Relaxed structures: bilayer CaB2N2H10

The layers stand free in vacuum.

One layer alone (2 B, 1 Ca, 10 H and 2 N atoms), relaxed in r2SCAN+rVV10:
15
Lattice="4.2227 0 0 -2.1114 4.5029 0 0 0 25.92" pbc="T T F"
H -0.193 3.544 13.436
H 0.485 0.947 14.203
H 1.228 3.354 14.168
N 0.227 3.278 14.32
H 2.872 1.659 14.417
B -0.179 1.849 14.722
H -0.085 1.707 15.959
Ca 1.89 0.409 16.105
H 2.024 3.616 16.251
B 1.932 3.474 17.488
H 0.762 3.665 17.797
N 2.338 2.044 17.889
H -0.884 1.967 18.042
H -1.624 4.374 18.006
H 1.916 1.776 18.771
